Relaxed point defects in YLu2SiC (Cmcm)

Each is one defect in a periodic cell, named by the atoms that it adds and removes. Nearby atoms may have rearranged, and its site needn't be the most stable one. Unless it was free, the lattice is the bulk crystal's, which may come from another functional.

One interstitial He atom (C4HeLu8Si4Y4, net moment 4.5 μB), relaxed in r2SCAN with the lattice free:
21
Lattice="-1.8124 -6.0147 0 0.0102 -12.0325 -9.4363 9.1032 -18.0565 -18.8726" pbc="T T T"
Lu 7.263 -28.579 -23.093
Si 5.437 -27.151 -21.236
Y 7.253 -24.812 -21.232
Lu 5.441 -22.561 -19.37
Lu 7.253 -19.632 -18.377
He 1.786 -24.592 -16.514
Y 3.687 -23.327 -16.514
Si 5.418 -21.011 -16.514
Lu 3.607 -19.684 -14.535
C 5.404 -18.094 -14.177
Lu 3.61 -16.539 -13.657
Si 1.792 -15.116 -11.791
Y 3.608 -12.776 -11.795
Lu -0.025 -16.536 -9.933
C -0.002 -12.064 -9.407
C 3.581 -12.076 -9.414
Lu 1.784 -13.666 -9.056
Y -0.096 -11.256 -7.077
Si 1.808 -9.048 -7.077
Lu -0.027 -7.593 -5.214
C 1.81 -6.05 -4.748
